Relaxed structures: P-3m1 BaMg2P2(0001) on R-3 ZnGeO3(0001)

4 cells of BaMg2P2(0001) on 3 of ZnGeO3(0001), with [2-1-10] along [10-10]; the film is strained by −1.1% and −1.1% in the plane and +0.7% along its normal. The learned potential PET-MAD placed the film on the substrate, for up to three pairs of terminations. DFT then relaxed up to 6 Å on each side of the interface, with the rest of the substrate held and the rest of the film rigid, and the same atoms of each slab alone.

The interface (12 Ba, 24 Ge, 24 Mg, 72 O, 24 P and 24 Zn atoms), relaxed in r2SCAN+rVV10:
180
Lattice="0 8.6005 0 -7.4482 -4.3002 0 0 0 53.76" pbc="T T F"
Zn -4.964 -0.001 7.269
Zn -7.447 4.299 7.269
Zn -2.481 4.299 7.269
O -5.872 -1.62 7.548
O -3.107 0.025 7.546
O -5.917 1.595 7.545
O -0.952 1.595 7.545
O -3.389 2.681 7.548
O -5.59 4.325 7.546
O -0.625 4.325 7.546
O -3.434 5.895 7.545
O -0.906 6.981 7.548
Ge -2.483 -1.434 8.505
Ge -4.966 2.866 8.505
Ge -0.001 2.866 8.505
Ge -4.966 -2.868 8.663
Ge -2.483 1.432 8.663
Ge 0 5.733 8.663
O -6.582 -2.705 9.655
O -4.015 -1.551 9.657
O -6.782 -0.047 9.657
O -1.817 -0.047 9.657
O -4.099 1.595 9.655
O -6.498 2.75 9.657
O -1.532 2.75 9.657
O -4.3 4.253 9.657
O -1.616 5.896 9.655
Zn -4.965 -0.001 10.477
Zn -2.482 4.299 10.477
Zn 0.001 8.599 10.477
Zn -2.483 -1.433 11.371
Zn -4.965 2.867 11.371
Zn 0 2.867 11.371
O -5.615 -1.367 12.158
O -3.457 0.121 12.158
O -5.824 1.246 12.158
O -0.859 1.246 12.158
O -3.132 2.933 12.158
O -5.94 4.421 12.158
O -0.974 4.421 12.158
O -3.342 5.546 12.158
O -0.65 7.234 12.158
Ge -4.965 -2.867 13.067
Ge -2.483 1.433 13.067
Ge 0 5.734 13.067
Ge -4.965 0 13.364
Ge 0 0 13.364
Ge -2.483 4.3 13.364
O -6.474 -2.988 14.273
O -4.316 -1.5 14.273
O -6.589 0.187 14.273
O -1.624 0.187 14.273
O -3.991 1.313 14.273
O -6.798 2.8 14.273
O -1.833 2.8 14.273
O -4.107 4.487 14.273
O -1.509 5.613 14.273
Zn -2.483 -1.433 15.05
Zn -4.965 2.867 15.05
Zn 0 2.867 15.05
Zn -4.965 -2.867 15.977
Zn -2.483 1.433 15.977
Zn 0 5.734 15.977
O -5.94 -1.313 16.754
O -3.342 -0.187 16.754
O -5.615 1.5 16.754
O -0.65 1.5 16.754
O -3.457 2.988 16.754
O -5.824 4.113 16.754
O -0.859 4.113 16.754
O -3.132 5.8 16.754
O -0.974 7.288 16.754
Ge -4.965 0 17.663
Ge 0 0 17.663
Ge -2.483 4.3 17.663
Ge -2.483 -1.433 17.96
Ge -4.965 2.867 17.96
Ge 0 2.867 17.96
O -6.798 -2.933 18.868
O -4.107 -1.246 18.868
O -6.474 -0.121 18.868
O -1.509 -0.121 18.868
O -4.316 1.367 18.868
O -6.589 3.054 18.868
O -1.624 3.054 18.868
O -3.991 4.179 18.868
O -1.833 5.667 18.868
Zn -2.483 1.434 19.648
Zn 0 5.734 19.555
Zn -4.966 -2.867 19.672
Zn -7.429 -4.271 20.593
Zn -4.953 -0.034 20.593
Zn -2.52 4.304 20.592
O -5.905 1.559 21.25
O -0.665 4.333 21.253
O -0.884 7.008 21.253
O -5.83 -1.637 21.403
O -3.129 0.07 21.403
O -0.983 1.558 21.403
O -3.344 2.672 21.401
O -5.601 4.373 21.4
O -3.471 5.866 21.402
Ge -4.972 2.843 22.279
Ge -0.02 2.883 22.282
Ge -2.461 7.175 22.28
Ge -0.002 5.734 22.356
Ge -4.968 -2.866 22.625
Ge -2.486 1.433 22.604
O -6.856 -0.002 23.349
O -6.502 2.667 23.345
O -1.541 5.939 23.351
O -6.62 -2.691 23.53
O -3.989 -1.523 23.531
O -1.782 -0.061 23.52
O -4.132 1.572 23.519
O -1.543 2.788 23.522
O -4.296 4.214 23.529
Zn -7.264 4.14 24.346
Zn -2.443 4.539 24.345
Zn -5.2 -0.084 24.353
Mg -2.754 -0.822 25.232
Mg -0.409 2.319 25.238
Mg -4.304 2.793 25.233
Mg -0.012 5.727 25.785
P -6.094 -0.588 26.432
P -6.393 3.62 26.43
P -2.444 5.552 26.43
P -2.496 1.429 26.501
Ba -4.974 -2.865 28.412
Ba -1.3 -0.712 28.57
Ba -4.947 1.475 28.569
Ba -1.231 3.536 28.574
P -3.734 -0.716 30.655
P -0.009 1.434 30.655
P -3.734 3.584 30.655
P -0.009 5.734 30.655
Mg -6.216 -0.717 31.417
Mg -2.492 1.434 31.417
Mg -6.216 3.584 31.417
Mg -2.492 5.734 31.417
Mg -3.735 -0.718 33.28
Mg -0.011 1.432 33.28
Mg -3.735 3.582 33.28
Mg -0.011 5.732 33.28
P -6.217 -0.718 34.043
P -2.493 1.432 34.043
P -6.217 3.582 34.043
P -2.493 5.732 34.043
Ba -4.976 -2.867 36.164
Ba -1.252 -0.717 36.164
Ba -4.976 1.433 36.164
Ba -1.252 3.583 36.164
P -3.734 -0.716 38.284
P -0.009 1.434 38.284
P -3.734 3.584 38.284
P -0.009 5.734 38.284
Mg -6.216 -0.717 39.045
Mg -2.492 1.434 39.045
Mg -6.216 3.584 39.045
Mg -2.492 5.734 39.045
Mg -3.735 -0.718 40.909
Mg -0.011 1.432 40.909
Mg -3.735 3.582 40.909
Mg -0.011 5.732 40.909
P -6.217 -0.718 41.672
P -2.493 1.432 41.672
P -6.217 3.582 41.672
P -2.493 5.732 41.672
Ba -4.974 -2.867 43.774
Ba -1.25 -0.717 43.774
Ba -4.974 1.434 43.774
Ba -1.25 3.584 43.774
P -3.736 -0.721 45.967
P -0.011 1.429 45.967
P -3.736 3.579 45.967
P -0.011 5.729 45.967
Mg -6.219 -0.719 46.539
Mg -2.495 1.431 46.539
Mg -6.219 3.582 46.539
Mg -2.495 5.732 46.539

The strained slab of P-3m1 BaMg2P2(0001) alone (12 Ba, 24 Mg and 24 P atoms), relaxed in r2SCAN+rVV10:
60
Lattice="0 8.6005 0 -7.4482 -4.3002 0 0 0 34.56" pbc="T T F"
Mg -3.745 -0.727 6.891
Mg -0.021 1.423 6.891
Mg -3.745 3.573 6.891
Mg -0.021 5.724 6.891
P -6.228 -0.727 7.474
P -2.504 1.423 7.475
P -6.228 3.574 7.474
P -2.504 5.723 7.474
Ba -4.984 -2.873 9.653
Ba -1.259 -0.723 9.652
Ba -4.984 1.427 9.652
Ba -1.26 3.577 9.652
P -3.741 -0.723 11.773
P -0.017 1.428 11.773
P -3.741 3.578 11.773
P -0.017 5.728 11.773
Mg -6.224 -0.723 12.534
Mg -2.5 1.427 12.534
Mg -6.224 3.577 12.534
Mg -2.5 5.727 12.534
Mg -3.742 -0.725 14.398
Mg -0.018 1.425 14.398
Mg -3.742 3.575 14.398
Mg -0.018 5.726 14.398
P -6.224 -0.724 15.161
P -2.5 1.426 15.161
P -6.224 3.576 15.161
P -2.5 5.726 15.161
Ba -4.983 -2.874 17.281
Ba -1.259 -0.724 17.281
Ba -4.983 1.426 17.281
Ba -1.259 3.576 17.281
P -3.741 -0.723 19.401
P -0.017 1.428 19.401
P -3.741 3.578 19.401
P -0.017 5.728 19.401
Mg -6.224 -0.723 20.163
Mg -2.5 1.427 20.163
Mg -6.224 3.577 20.163
Mg -2.5 5.727 20.163
Mg -3.742 -0.725 22.026
Mg -0.018 1.425 22.026
Mg -3.742 3.575 22.026
Mg -0.018 5.726 22.026
P -6.224 -0.724 22.789
P -2.5 1.426 22.789
P -6.224 3.576 22.789
P -2.5 5.726 22.789
Ba -4.981 -2.873 24.892
Ba -1.257 -0.723 24.892
Ba -4.981 1.427 24.892
Ba -1.257 3.577 24.892
P -3.743 -0.728 27.084
P -0.019 1.423 27.084
P -3.743 3.573 27.084
P -0.019 5.723 27.084
Mg -6.227 -0.725 27.657
Mg -2.503 1.425 27.657
Mg -6.227 3.575 27.657
Mg -2.503 5.725 27.657
